Relaxed structures from a DFT study of these cases:
- tetrakis(dimethylamido)hafnium adsorbed on a full inhibitor layer of acetylacetone (enol) (bound by Hacac + OH* → C5H7O2* + H2O; 2.8 per nm²) on wurtzite CoO(0001) with 5.7 bridging OH per nm² (a model of cobalt's native oxide)
- the reaction O-H* + Hf(NMe2)4 → O-Hf(NMe2)3* + HNMe2 (Hf(NMe2)4 = tetrakis(dimethylamido)hafnium) at a full inhibitor layer of acetylacetone (enol) (bound by Hacac + OH* → C5H7O2* + H2O; 2.8 per nm²) on wurtzite CoO(0001) with 5.7 bridging OH per nm² (a model of cobalt's native oxide)
- the reaction [C5H7O2]* + Hf(NMe2)4 → NMe2* + [C5H7O2]Hf(NMe2)3* (Hf(NMe2)4 = tetrakis(dimethylamido)hafnium) at a full inhibitor layer of acetylacetone (enol) (bound by Hacac + OH* → C5H7O2* + H2O; 2.8 per nm²) on wurtzite CoO(0001) with 5.7 bridging OH per nm² (a model of cobalt's native oxide)
- tetrakis(dimethylamido)hafnium adsorbed on a full inhibitor layer of acetylacetone (enol) (bound by Hacac + OH* → C5H7O2* + H2O; 2.8 per nm²), less one molecule per cell, on wurtzite CoO(0001) with 5.7 bridging OH per nm² (a model of cobalt's native oxide)
- the reaction O-H* + Hf(NMe2)4 → O-Hf(NMe2)3* + HNMe2 (Hf(NMe2)4 = tetrakis(dimethylamido)hafnium) at a full inhibitor layer of acetylacetone (enol) (bound by Hacac + OH* → C5H7O2* + H2O; 2.8 per nm²), less one molecule per cell, on wurtzite CoO(0001) with 5.7 bridging OH per nm² (a model of cobalt's native oxide)
- the reaction [C5H7O2]* + Hf(NMe2)4 → NMe2* + [C5H7O2]Hf(NMe2)3* (Hf(NMe2)4 = tetrakis(dimethylamido)hafnium) at a full inhibitor layer of acetylacetone (enol) (bound by Hacac + OH* → C5H7O2* + H2O; 2.8 per nm²), less one molecule per cell, on wurtzite CoO(0001) with 5.7 bridging OH per nm² (a model of cobalt's native oxide)

They can include metastable forms and reference structures, such as a clean host or a free molecule. Learned potentials proposed many of the starting structures, and made any amorphous part.

A slab (C23Co48H58HfN4O59), relaxed in r2SCAN+rVV10 with the first 40 atoms held:
193
Lattice="12.7368 0 0 -6.3684 11.0304 0 0 0 30" pbc="T T F"
H 1.754 0.906 6
H 8.122 0.905 6.001
H 0.161 3.662 6
H 6.529 3.664 6.001
H -1.429 6.42 6.001
H 4.937 6.42 6
H -3.023 9.176 6.001
H 3.343 9.177 6.001
O 1.616 0.841 6.953
O 7.983 0.842 6.953
O 4.662 0.851 7.036
O 11.029 0.853 7.035
O 0.023 3.599 6.952
O 3.07 3.609 7.035
O 6.391 3.6 6.953
O 9.437 3.61 7.036
O -1.568 6.356 6.953
O 1.477 6.366 7.035
O 4.799 6.357 6.953
O 7.845 6.368 7.035
O -3.161 9.113 6.953
O -0.115 9.124 7.035
O 3.206 9.114 6.953
O 6.253 9.125 7.036
Co -0.131 1.685 7.573
Co 6.237 1.686 7.574
Co -1.722 4.443 7.574
Co 4.645 4.444 7.575
Co -3.314 7.199 7.574
Co 3.053 7.201 7.575
Co -4.906 9.958 7.574
Co 1.461 9.959 7.574
Co 3.227 1.888 7.74
Co 9.595 1.89 7.74
Co 1.635 4.645 7.739
Co 8.002 4.647 7.74
Co 0.044 7.403 7.741
Co 6.411 7.405 7.74
Co -1.549 10.16 7.74
Co 4.818 10.162 7.739
O 6.364 1.803 9.544
O -0.071 1.916 9.505
O -1.688 4.628 9.515
O 4.736 4.562 9.517
O 3.147 7.337 9.538
O -3.268 7.402 9.514
O 1.546 10.102 9.524
O -4.845 10.185 9.501
O 3.247 1.77 9.688
O 9.531 1.883 9.699
O 1.614 4.565 9.695
O 7.912 4.643 9.704
O 0.04 7.272 9.689
O 6.338 7.406 9.696
O -1.564 10.068 9.684
O 4.734 10.157 9.69
Co 1.513 0.995 10.142
Co -1.678 6.467 10.146
Co -3.269 9.248 10.142
Co 7.95 0.885 10.243
Co 6.307 3.645 10.2
Co -0.091 3.743 10.192
Co 4.733 6.393 10.169
Co 3.121 9.182 10.197
Co 3.202 3.624 10.327
Co 0.027 9.13 10.315
Co 6.356 9.277 10.317
Co 4.836 0.864 10.377
Co 11.144 0.988 10.35
Co 9.517 3.729 10.377
Co 1.635 6.39 10.404
Co 7.938 6.498 10.357
O 1.441 1.094 12.056
O 6.324 3.538 12.145
O -0.159 3.848 12.107
O 4.846 6.231 12.096
O -1.779 6.541 12.063
O 3.16 9.116 12.131
O -3.33 9.344 12.057
O 8.092 0.757 12.18
O 11.18 1.004 12.303
O 3.242 3.489 12.28
O 9.455 3.795 12.335
O 0.051 8.991 12.262
O 6.392 9.352 12.286
O 4.915 0.748 12.377
O 1.725 6.31 12.408
O 7.905 6.576 12.358
Co 3.187 1.626 12.824
Co 6.519 1.73 12.793
Co 7.816 4.666 12.804
Co -0.037 7.118 12.836
Co 3.354 7.306 12.779
Co 6.214 7.462 12.758
Co -3.223 7.566 12.835
Co -4.784 10.353 12.837
Co -0.034 2.056 12.896
Co 1.587 4.392 12.931
Co -1.677 4.781 12.913
Co -1.595 9.867 12.895
Co 4.695 10.149 12.886
Co 9.52 1.84 13.043
Co 4.797 4.46 12.975
Co 1.615 9.987 12.976
O 4.757 8.106 14.05
O 2.58 0.355 14.236
O 7.753 2.204 14.316
O 0.989 3.069 14.292
O 6.524 4.971 14.337
O -0.657 5.869 14.285
O -2.266 8.58 14.267
O 3.357 10.743 14.328
O 10.493 2.692 14.594
O 3.756 4.858 14.639
O 0.741 9.836 14.75
H 1.667 2.569 14.758
H -0.029 5.364 14.815
H -1.634 8.085 14.801
H -3.183 10.897 14.807
H 4.828 7.789 14.957
H 8.206 6.827 15.416
C 6.504 5.558 15.471
C 7.745 2.28 15.594
C 3.495 10.504 15.578
H 11.678 0.586 15.726
C 4.018 5.514 15.694
C 10.158 2.882 15.803
H 5.498 9.873 15.85
H 6.04 1.059 15.926
H 5.712 2.787 15.936
H 8.54 5.179 15.934
H 2.466 6.938 15.92
H -4.132 9.111 15.916
C 1.166 9.713 15.941
C 7.822 5.997 16.023
C 5.313 5.816 16.164
C 4.864 10.713 16.153
C 6.43 2.025 16.262
C 8.88 2.615 16.335
H 3.215 2.712 16.3
H -0.539 3.125 16.369
H 2.025 5.305 16.422
C 2.827 6.044 16.444
C 2.46 10.027 16.385
H 1.97 1.5 16.617
H -1.539 4.557 16.571
H -0.013 8.098 16.649
C -1.522 3.468 16.696
H -4.999 10.444 16.68
H -0.783 9.665 16.824
C 0.174 9.144 16.916
C -4.547 9.466 16.87
C 2.503 2.35 17.058
H 5.39 6.327 17.116
H 7.758 6.324 17.058
H 1.766 3.151 17.222
H -2.506 7.828 17.216
H 7.375 8.779 17.159
H 4.862 10.774 17.242
H 6.495 2.038 17.349
H 8.761 2.716 17.406
H 2.677 9.875 17.435
H 3.061 6.321 17.471
H -1.691 3.24 17.749
H 0.522 9.183 17.947
N -3.527 9.551 17.9
C -2.911 8.265 18.141
H 4.619 3.507 18.173
N 3.162 1.973 18.289
H -3.632 7.536 18.549
C 3.879 3.087 18.871
H -2.093 8.356 18.86
H 5.545 0.091 19.144
Hf 2.83 0.151 19.137
H 3.196 3.909 19.142
H 11.915 1.311 19.331
H 5.708 9.889 19.522
H 0.605 2.298 19.699
N 0.924 0.232 19.843
H 4.403 2.778 19.779
C 0.068 1.389 19.978
H 7.245 9.168 20.025
C 6.592 10.036 20.163
C -0.877 10.921 20.225
H -0.349 9.971 20.4
H 6.063 0.687 20.726
N -2.255 10.873 20.671
H -0.295 1.51 21.01
H 6.241 10.025 21.206
C -2.378 10.62 22.086
H -1.923 9.659 22.368
H -3.43 10.595 22.373
H 4.487 0.37 22.683

A slab (C23Co48H58HfN4O59), relaxed in r2SCAN+rVV10 with the first 40 atoms held:
193
Lattice="12.7368 0 0 -6.3684 11.0304 0 0 0 30" pbc="T T F"
H 1.754 0.906 6
H 8.122 0.905 6.001
H 0.161 3.662 6
H 6.529 3.664 6.001
H -1.429 6.42 6.001
H 4.937 6.42 6
H -3.023 9.176 6.001
H 3.343 9.177 6.001
O 1.616 0.841 6.953
O 7.983 0.842 6.953
O 4.662 0.851 7.036
O 11.029 0.853 7.035
O 0.023 3.599 6.952
O 3.07 3.609 7.035
O 6.391 3.6 6.953
O 9.437 3.61 7.036
O -1.568 6.356 6.953
O 1.477 6.366 7.035
O 4.799 6.357 6.953
O 7.845 6.368 7.035
O -3.161 9.113 6.953
O -0.115 9.124 7.035
O 3.206 9.114 6.953
O 6.253 9.125 7.036
Co -0.131 1.685 7.573
Co 6.237 1.686 7.574
Co -1.722 4.443 7.574
Co 4.645 4.444 7.575
Co -3.314 7.199 7.574
Co 3.053 7.201 7.575
Co -4.906 9.958 7.574
Co 1.461 9.959 7.574
Co 3.227 1.888 7.74
Co 9.595 1.89 7.74
Co 1.635 4.645 7.739
Co 8.002 4.647 7.74
Co 0.044 7.403 7.741
Co 6.411 7.405 7.74
Co -1.549 10.16 7.74
Co 4.818 10.162 7.739
O 6.361 1.8 9.544
O -0.073 1.913 9.506
O -1.688 4.625 9.516
O 4.735 4.558 9.517
O 3.148 7.335 9.538
O -3.267 7.4 9.515
O 1.547 10.098 9.523
O -4.844 10.183 9.5
O 3.245 1.768 9.688
O 9.531 1.883 9.699
O 1.613 4.561 9.695
O 7.912 4.641 9.704
O 0.04 7.268 9.689
O 6.337 7.403 9.695
O -1.563 10.067 9.684
O 4.732 10.158 9.691
Co 1.511 0.993 10.144
Co -1.678 6.464 10.146
Co -3.268 9.245 10.142
Co 7.95 0.882 10.237
Co 6.307 3.642 10.198
Co -0.091 3.74 10.196
Co 4.732 6.389 10.171
Co 3.122 9.179 10.199
Co 3.201 3.621 10.327
Co 0.028 9.127 10.313
Co 6.355 9.274 10.313
Co 4.833 0.862 10.378
Co 11.142 0.988 10.355
Co 9.518 3.727 10.379
Co 1.637 6.387 10.402
Co 7.937 6.496 10.356
O 1.438 1.093 12.058
O 6.324 3.536 12.144
O -0.158 3.848 12.112
O 4.844 6.23 12.096
O -1.779 6.538 12.064
O 3.16 9.113 12.134
O -3.331 9.344 12.057
O 8.09 0.752 12.173
O 11.178 1.005 12.31
O 3.244 3.484 12.279
O 9.453 3.796 12.338
O 0.05 8.988 12.26
O 6.389 9.351 12.282
O 4.915 0.746 12.38
O 1.726 6.308 12.407
O 7.902 6.575 12.357
Co 3.186 1.622 12.825
Co 6.52 1.728 12.786
Co 7.811 4.667 12.804
Co -0.035 7.115 12.833
Co 3.353 7.305 12.782
Co 6.213 7.462 12.758
Co -3.225 7.564 12.832
Co -4.788 10.351 12.835
Co -0.034 2.056 12.904
Co 1.591 4.39 12.932
Co -1.678 4.78 12.919
Co -1.595 9.862 12.899
Co 4.695 10.151 12.888
Co 9.515 1.838 13.045
Co 4.795 4.458 12.976
Co 1.614 9.982 12.971
O 4.76 8.107 14.049
O 2.578 0.347 14.234
O 7.765 2.2 14.307
O 0.991 3.069 14.296
O 6.502 4.969 14.334
O -0.652 5.872 14.286
O -2.269 8.574 14.267
O 3.351 10.743 14.329
O 10.503 2.706 14.59
O 3.728 4.875 14.623
O 0.732 9.84 14.74
H 1.668 2.57 14.765
H -0.021 5.367 14.814
H -1.636 8.071 14.794
H -3.187 10.884 14.802
H 4.829 7.79 14.956
H 8.174 6.829 15.391
C 6.475 5.561 15.466
C 7.757 2.28 15.585
C 3.483 10.503 15.581
C 3.987 5.516 15.687
H 11.656 0.594 15.761
C 10.166 2.896 15.798
H 5.492 9.882 15.82
H 6.019 1.09 15.861
H 2.433 6.934 15.915
H -4.154 9.113 15.921
C 1.147 9.728 15.935
H 5.745 2.823 15.983
H 8.507 5.193 15.95
C 7.788 6.013 16.016
C 5.282 5.815 16.159
C 4.852 10.704 16.158
C 6.442 2.021 16.251
C 8.886 2.627 16.327
H 3.298 2.678 16.281
H -0.538 3.107 16.405
H 1.993 5.301 16.414
C 2.795 6.04 16.439
C 2.441 10.037 16.384
H -1.507 4.567 16.532
H 2.029 1.495 16.603
C -1.52 3.483 16.696
H -0.051 8.13 16.65
H -5.004 10.451 16.696
H -0.808 9.703 16.811
C 0.145 9.176 16.91
C -4.555 9.47 16.88
C 2.574 2.34 17.039
H 7.717 6.363 17.043
H 5.361 6.322 17.112
H 1.853 3.158 17.187
H -2.522 7.823 17.197
H 7.367 8.789 17.18
H 4.856 10.726 17.248
H 6.52 1.966 17.336
H 8.76 2.731 17.397
H 2.651 9.89 17.436
H 3.028 6.312 17.468
H -1.718 3.295 17.751
H 0.489 9.22 17.942
N -3.521 9.551 17.896
C -2.907 8.263 18.129
H 4.715 3.457 18.174
N 3.215 1.962 18.279
H -3.621 7.537 18.553
H -2.073 8.351 18.831
C 3.949 3.066 18.861
Hf 2.85 0.15 19.135
H 3.281 3.907 19.107
H 5.567 0.05 19.162
H 11.934 1.292 19.198
H 5.74 9.9 19.523
H 0.593 2.319 19.571
N 0.939 0.268 19.822
H 4.445 2.756 19.785
C 0.06 1.415 19.872
H 7.274 9.209 20.074
C 6.612 10.076 20.173
C -0.866 10.879 20.242
H -0.362 9.916 20.418
H 6.09 0.629 20.748
N -2.248 10.864 20.68
H -0.342 1.576 20.884
H 6.245 10.098 21.21
C -2.385 10.623 22.095
H -1.959 9.651 22.386
H -3.439 10.629 22.377
H 4.497 0.362 22.691

A slab (C15Co48H34O59), relaxed in r2SCAN+rVV10 with the first 40 atoms held:
156
Lattice="12.7368 0 0 -6.3684 11.0304 0 0 0 25" pbc="T T F"
H 1.754 0.906 6.001
H 8.122 0.905 6.001
H 0.161 3.662 6
H 6.529 3.664 6.001
H -1.429 6.42 6.001
H 4.937 6.42 6.001
H -3.023 9.176 6.001
H 3.343 9.177 6.001
O 1.616 0.841 6.953
O 7.983 0.842 6.953
O 4.662 0.851 7.036
O 11.029 0.853 7.035
O 0.023 3.599 6.952
O 3.07 3.609 7.035
O 6.391 3.6 6.953
O 9.437 3.61 7.036
O -1.568 6.356 6.953
O 1.477 6.366 7.035
O 4.799 6.357 6.953
O 7.845 6.368 7.035
O -3.161 9.113 6.953
O -0.115 9.124 7.035
O 3.206 9.114 6.953
O 6.253 9.125 7.036
Co -0.131 1.685 7.573
Co 6.237 1.686 7.574
Co -1.722 4.443 7.574
Co 4.645 4.444 7.574
Co -3.314 7.199 7.574
Co 3.053 7.201 7.574
Co -4.906 9.958 7.574
Co 1.461 9.959 7.574
Co 3.227 1.888 7.74
Co 9.595 1.89 7.74
Co 1.635 4.645 7.739
Co 8.002 4.647 7.74
Co 0.044 7.403 7.741
Co 6.411 7.405 7.739
Co -1.549 10.16 7.74
Co 4.818 10.162 7.739
O 6.363 1.807 9.545
O -0.073 1.914 9.506
O -1.683 4.625 9.516
O 4.738 4.559 9.518
O 3.147 7.336 9.539
O -3.263 7.401 9.512
O 1.546 10.103 9.523
O -4.847 10.185 9.5
O 3.246 1.766 9.687
O 9.532 1.885 9.7
O 1.615 4.562 9.696
O 7.914 4.642 9.704
O 0.045 7.27 9.69
O 6.334 7.404 9.695
O -1.56 10.07 9.683
O 4.73 10.159 9.69
Co 1.511 0.995 10.145
Co -1.674 6.465 10.143
Co -3.268 9.249 10.133
Co 7.949 0.887 10.24
Co 6.31 3.647 10.207
Co -0.089 3.739 10.199
Co 4.73 6.389 10.171
Co 3.119 9.182 10.198
Co 3.203 3.619 10.326
Co 0.029 9.129 10.313
Co 6.351 9.276 10.31
Co 4.836 0.866 10.378
Co 11.142 0.989 10.355
Co 9.52 3.73 10.38
Co 1.639 6.386 10.406
Co 7.938 6.499 10.35
O -3.328 9.35 12.046
O 1.44 1.094 12.058
O -0.149 3.839 12.116
O 4.84 6.224 12.1
O -1.774 6.54 12.061
O 3.153 9.116 12.132
O 8.089 0.759 12.176
O 6.339 3.553 12.158
O 11.178 1.006 12.31
O 3.252 3.478 12.276
O 9.46 3.802 12.338
O 7.904 6.592 12.346
O 0.053 8.988 12.261
O 6.382 9.352 12.28
O 4.919 0.751 12.377
O 1.733 6.296 12.413
Co 3.185 1.616 12.833
Co 6.522 1.736 12.791
Co 7.827 4.686 12.811
Co -0.03 7.114 12.83
Co 3.352 7.308 12.776
Co 6.209 7.462 12.752
Co -3.219 7.573 12.82
Co -4.792 10.348 12.826
Co -0.031 2.049 12.913
Co 1.599 4.375 12.932
Co -1.667 4.78 12.911
Co -1.594 9.869 12.891
Co 4.69 10.151 12.888
Co 9.516 1.84 13.047
Co 4.802 4.458 12.972
Co 1.61 9.991 12.975
O 4.754 8.102 14.048
O 2.578 0.327 14.233
O 7.771 2.216 14.303
O 1.007 3.06 14.305
O -0.644 5.869 14.28
O -2.276 8.586 14.261
O 3.348 10.736 14.329
O 6.569 5.015 14.368
O 10.518 2.694 14.589
O 3.816 4.722 14.682
O 0.714 9.873 14.744
H 1.673 2.562 14.794
H -0.011 5.367 14.807
H -1.647 8.088 14.796
H -3.193 10.839 14.784
H 4.806 7.767 14.95
H 8.115 7.048 15.306
C 6.509 5.66 15.467
C 7.745 2.398 15.57
C 3.472 10.514 15.584
C 4.037 5.415 15.723
H 11.639 0.611 15.765
H 5.682 2.858 15.777
C 10.167 2.967 15.777
H 2.335 6.658 15.93
C 1.128 9.76 15.938
H 5.487 9.901 15.85
H 6.089 1.167 16.037
H 8.563 5.487 15.979
C 7.784 6.253 15.986
C 6.42 2.191 16.234
C 5.304 5.844 16.164
C 4.838 10.723 16.17
C 8.871 2.775 16.301
H -0.529 3.223 16.337
C 2.423 10.065 16.388
H -1.538 4.652 16.533
H 2.098 5.014 16.517
C 2.811 5.84 16.485
C -1.513 3.564 16.663
H -0.026 8.149 16.701
H -0.84 9.702 16.768
C 0.124 9.213 16.918
H 7.678 6.667 16.987
H 5.347 6.395 17.094
H 6.453 2.365 17.308
H 4.825 10.763 17.258
H 8.736 2.954 17.359
H 2.628 9.927 17.442
H 3.034 6.191 17.491
H -1.682 3.342 17.716
H 0.442 9.316 17.954

A slab (C23Co48H58HfN4O59), relaxed in r2SCAN+rVV10 with the first 40 atoms held:
193
Lattice="12.7368 0 0 -6.3684 11.0304 0 0 0 30" pbc="T T F"
H 1.754 0.906 6
H 8.122 0.905 6.001
H 0.161 3.662 6
H 6.529 3.664 6.001
H -1.429 6.42 6.001
H 4.937 6.42 6
H -3.023 9.176 6.001
H 3.343 9.177 6.001
O 1.616 0.841 6.953
O 7.983 0.842 6.953
O 4.662 0.851 7.036
O 11.029 0.853 7.035
O 0.023 3.599 6.952
O 3.07 3.609 7.035
O 6.391 3.6 6.953
O 9.437 3.61 7.036
O -1.568 6.356 6.953
O 1.477 6.366 7.035
O 4.799 6.357 6.953
O 7.845 6.368 7.035
O -3.161 9.113 6.953
O -0.115 9.124 7.035
O 3.206 9.114 6.953
O 6.253 9.125 7.036
Co -0.131 1.685 7.573
Co 6.237 1.686 7.574
Co -1.722 4.443 7.574
Co 4.645 4.444 7.575
Co -3.314 7.199 7.574
Co 3.053 7.201 7.575
Co -4.906 9.958 7.574
Co 1.461 9.959 7.574
Co 3.227 1.888 7.74
Co 9.595 1.89 7.74
Co 1.635 4.645 7.739
Co 8.002 4.647 7.74
Co 0.044 7.403 7.741
Co 6.411 7.405 7.74
Co -1.549 10.16 7.74
Co 4.818 10.162 7.739
O -0.028 1.866 9.519
O -1.647 4.573 9.528
O 4.75 4.581 9.504
O -3.223 7.349 9.547
O 3.159 7.384 9.515
O -4.788 10.082 9.506
O 1.499 10.084 9.54
O 6.342 1.794 9.551
O 3.213 1.815 9.686
O 9.508 1.838 9.696
O 1.568 4.611 9.668
O 7.893 4.614 9.683
O -0.007 7.329 9.703
O 6.345 7.384 9.674
O -1.576 10.119 9.713
O 4.719 10.15 9.682
Co 1.548 0.902 10.121
Co 4.72 6.414 10.15
Co 6.293 3.633 10.206
Co -0.046 3.694 10.243
Co -1.637 6.394 10.202
Co -3.213 9.195 10.207
Co 3.094 9.205 10.221
Co 7.914 0.862 10.266
Co 11.144 0.974 10.33
Co 3.169 3.696 10.274
Co 9.505 3.7 10.318
Co 7.925 6.462 10.316
Co 6.342 9.251 10.274
Co 4.791 0.921 10.412
Co 1.63 6.444 10.35
Co -0.014 9.165 10.414
O 1.601 0.726 12.036
O 4.811 6.278 12.06
O 8.028 0.752 12.215
O 6.298 3.521 12.152
O 0.025 3.688 12.155
O 3.159 3.662 12.193
O -1.659 6.35 12.164
O -3.137 9.176 12.171
O 3.11 9.174 12.153
O 6.314 9.276 12.212
O 11.2 1.015 12.288
O 9.426 3.795 12.252
O 1.746 6.436 12.286
O 7.838 6.493 12.317
O 4.768 0.961 12.43
O -0.068 9.075 12.393
Co -3.209 7.328 12.628
Co 6.503 1.746 12.846
Co 0.148 1.848 12.773
Co 3.031 1.835 12.778
Co 7.788 4.61 12.835
Co 0.021 7.158 12.816
Co 3.35 7.371 12.794
Co 6.187 7.416 12.801
Co 4.749 4.5 12.915
Co -4.738 10.038 12.862
Co 4.692 10.157 12.859
Co 9.531 1.862 12.977
Co -1.56 4.534 12.956
Co -1.636 10.122 13.027
Co 1.576 9.998 13.09
Co 1.612 4.522 13.171
O 1.511 2.438 14.092
O 0.017 5.521 14.081
O 4.79 8.154 14.086
O 10.71 3.02 14.343
O 6.289 5.012 14.273
O 3.358 10.82 14.295
O 7.979 2.259 14.378
O 3.436 5.18 14.37
H -2.862 7.971 14.359
O -4.741 9.623 14.766
H 1.755 1.877 14.88
O 0.938 9.571 14.948
H -0.074 5.606 15.032
H -2.696 6.274 15.008
H 4.735 7.888 15.011
H 7.138 9.241 14.977
O -1.903 10.171 14.982
H -1.355 7.433 15.095
H 4.534 1.514 15.234
C -2.459 7.345 15.188
H 3.439 2.915 15.284
H -1.038 9.844 15.275
H 11.773 0.799 15.358
C 6.187 5.369 15.503
C 3.629 10.645 15.539
C 8.195 2.232 15.643
C 10.559 3.052 15.614
C 3.682 5.558 15.569
H 1.923 6.693 15.826
C 3.812 2.05 15.854
H -0.105 3.405 15.879
H 8.166 4.758 15.939
H 5.669 10.199 15.949
C 11.36 0.021 16.004
H 7.918 6.5 16.035
H 6.513 1.007 16.07
C 4.961 5.644 16.131
C 1.468 9.55 16.11
N 2.74 1.166 16.267
C 9.401 2.606 16.252
C 7.455 5.522 16.254
C -1.033 3.57 16.426
C 2.488 5.942 16.385
N -3.018 7.846 16.395
C 2.737 10.053 16.434
C 7.062 1.838 16.517
H 1.841 5.067 16.504
H 6.703 8.101 16.546
H 6.364 2.678 16.584
H -1.164 4.644 16.598
Hf -3.476 10.011 16.558
H 4.346 2.488 16.712
H 1.671 2.87 16.936
H 0.299 7.941 16.865
H 11.361 0.349 17.043
H -2.874 5.89 17.177
H 5.015 5.944 17.17
C 0.627 8.933 17.188
C 1.956 1.862 17.276
H 9.418 2.578 17.334
H 7.313 5.474 17.332
H -0.297 9.509 17.344
H -0.986 3.094 17.406
H 2.75 6.333 17.366
H 1.035 1.32 17.502
H 7.384 1.573 17.521
C -2.719 6.939 17.477
C 6.622 8.53 17.548
H 3.056 9.968 17.465
H 5.577 8.863 17.687
H 4.928 1.117 17.795
H -1.678 7.008 17.844
N -5.164 9.59 17.754
H 1.155 8.849 18.136
H 2.511 2.001 18.221
H -3.375 7.122 18.33
H 6.771 7.698 18.26
N -2.322 10.316 18.308
C 4.866 0.428 18.63
H 5.898 0.136 18.903
C -5.428 10.198 19.041
H 6.323 10.699 19.065
H -4.668 10.937 19.29
H -3.109 8.69 19.389
H 4.471 0.981 19.5
C -2.344 9.456 19.473
H -1.374 8.957 19.646
H -5.447 9.447 19.85
H -2.562 10.037 20.384

A slab (C23Co48H58HfN4O59), relaxed in r2SCAN+rVV10 with the first 40 atoms held:
193
Lattice="12.7368 0 0 -6.3684 11.0304 0 0 0 30" pbc="T T F"
H 1.754 0.906 6
H 8.122 0.905 6.001
H 0.161 3.662 6
H 6.529 3.664 6.001
H -1.429 6.42 6.001
H 4.937 6.42 6
H -3.023 9.176 6.001
H 3.343 9.177 6.001
O 1.616 0.841 6.953
O 7.983 0.842 6.953
O 4.662 0.851 7.036
O 11.029 0.853 7.035
O 0.023 3.599 6.952
O 3.07 3.609 7.035
O 6.391 3.6 6.953
O 9.437 3.61 7.036
O -1.568 6.356 6.953
O 1.477 6.366 7.035
O 4.799 6.357 6.953
O 7.845 6.368 7.035
O -3.161 9.113 6.953
O -0.115 9.124 7.035
O 3.206 9.114 6.953
O 6.253 9.125 7.036
Co -0.131 1.685 7.573
Co 6.237 1.686 7.574
Co -1.722 4.443 7.574
Co 4.645 4.444 7.575
Co -3.314 7.199 7.574
Co 3.053 7.201 7.575
Co -4.906 9.958 7.574
Co 1.461 9.959 7.574
Co 3.227 1.888 7.74
Co 9.595 1.89 7.74
Co 1.635 4.645 7.739
Co 8.002 4.647 7.74
Co 0.044 7.403 7.741
Co 6.411 7.405 7.74
Co -1.549 10.16 7.74
Co 4.818 10.162 7.739
O -0.011 1.858 9.516
O -1.668 4.588 9.522
O 4.758 4.586 9.501
O 3.169 7.384 9.51
O -4.779 10.088 9.511
O 1.496 10.08 9.541
O 6.337 1.784 9.557
O -3.233 7.369 9.553
O 3.217 1.794 9.69
O 9.507 1.837 9.695
O 1.572 4.611 9.663
O 7.887 4.614 9.683
O -0.014 7.336 9.701
O 6.344 7.393 9.673
O -1.581 10.109 9.719
O 4.738 10.142 9.683
Co 1.554 0.886 10.166
Co 6.291 3.626 10.204
Co -0.06 3.701 10.191
Co 3.178 3.685 10.241
Co -1.65 6.408 10.199
Co 4.728 6.417 10.16
Co 3.102 9.209 10.204
Co 7.915 0.857 10.266
Co 11.149 0.971 10.309
Co 9.497 3.7 10.318
Co 1.63 6.452 10.322
Co 7.919 6.465 10.312
Co -3.22 9.207 10.259
Co 6.364 9.254 10.3
Co 4.792 0.903 10.429
Co -0.019 9.168 10.426
O 1.585 0.749 12.093
O 6.288 3.509 12.15
O -0.027 3.723 12.099
O 4.822 6.29 12.067
O 3.119 9.181 12.132
O 8.033 0.744 12.217
O 3.163 3.648 12.158
O -1.675 6.367 12.16
O -3.155 9.207 12.222
O 6.378 9.293 12.235
O 11.196 1.007 12.265
O 9.415 3.79 12.253
O 1.74 6.449 12.259
O 7.829 6.481 12.314
O -0.056 9.081 12.411
O 4.772 0.926 12.461
Co -3.231 7.353 12.599
Co 0.113 1.89 12.697
Co 6.501 1.733 12.836
Co 3.05 1.824 12.752
Co 7.773 4.604 12.837
Co 0.013 7.167 12.8
Co 3.339 7.378 12.78
Co 6.205 7.44 12.82
Co 4.722 10.136 12.841
Co 4.739 4.504 12.898
Co 9.539 1.855 12.968
Co -1.59 4.552 12.952
Co 1.59 4.548 13.079
Co 1.601 9.992 13.092
Co -4.741 10.072 13.071
Co -1.635 10.089 13.116
O 1.502 2.604 14.006
O 4.747 8.152 14.05
O 0.009 5.519 14.059
O 6.276 4.99 14.281
O 3.411 10.832 14.282
O 7.978 2.264 14.357
O 10.704 3.026 14.358
O 3.423 5.13 14.362
H -2.872 7.856 14.386
H -2.747 6.123 14.935
O -4.517 9.912 14.891
H 1.405 2.539 14.958
H -0.044 5.62 15.011
H 4.757 8.033 15.004
O 1.053 9.531 14.97
H -1.381 7.253 15.098
O -1.753 10.085 15.082
C -2.482 7.175 15.175
H 4.386 1.519 15.313
H -0.857 9.832 15.349
H 11.795 0.885 15.363
H 3.308 2.929 15.479
C 6.16 5.331 15.512
C 3.663 5.55 15.547
C 3.737 10.629 15.509
H 2.043 0.902 15.609
C 8.181 2.213 15.621
C 10.54 3.032 15.626
H 5.846 10.24 15.623
H 1.935 6.742 15.723
H -0.131 3.408 15.922
H 8.134 4.714 15.943
C 5.127 11.018 15.909
H 6.493 0.982 16.002
C 3.7 2.041 15.982
C 4.931 5.616 16.129
H 7.87 6.447 16.121
C 1.597 9.527 16.126
C 9.381 2.572 16.251
C 7.414 5.456 16.286
C 2.469 6.004 16.328
N 2.641 1.123 16.408
N -3.029 7.618 16.413
H 6.656 8.237 16.434
C 2.872 10.033 16.428
C 7.031 1.809 16.47
H 6.337 2.654 16.532
C -1.065 3.548 16.463
H 1.788 5.16 16.485
Hf -3.447 9.703 16.546
H -1.194 4.619 16.642
H 4.243 2.381 16.861
H 0.438 7.926 16.921
H 11.591 0.143 16.984
H -2.919 5.652 17.163
H 4.979 5.939 17.161
C 0.769 8.924 17.221
H 9.389 2.523 17.332
H 1.578 2.748 17.298
H 2.731 6.439 17.291
H -1.022 3.059 17.435
H 7.257 5.354 17.36
H -0.158 9.499 17.371
H 3.216 9.941 17.45
H 7.334 1.533 17.477
C 1.854 1.702 17.497
C -2.711 6.689 17.467
C 6.592 8.515 17.49
H 0.955 1.109 17.652
H 5.587 8.942 17.663
H 5.057 1.007 17.774
H -1.649 6.725 17.776
N -5.088 9.429 17.845
H 6.633 7.586 18.088
H 1.304 8.86 18.167
N -2.2 10.208 18.253
H 2.445 1.679 18.414
H -3.316 6.887 18.352
C 4.948 0.329 18.611
H 5.97 0.062 18.945
C -5.296 9.902 19.19
H -2.915 8.518 19.294
H 6.481 10.446 19.29
C -2.183 9.316 19.395
H 4.506 0.892 19.456
H -4.495 10.575 19.494
H -1.191 8.853 19.553
H 7.398 9.078 19.925
H -2.424 9.852 20.33
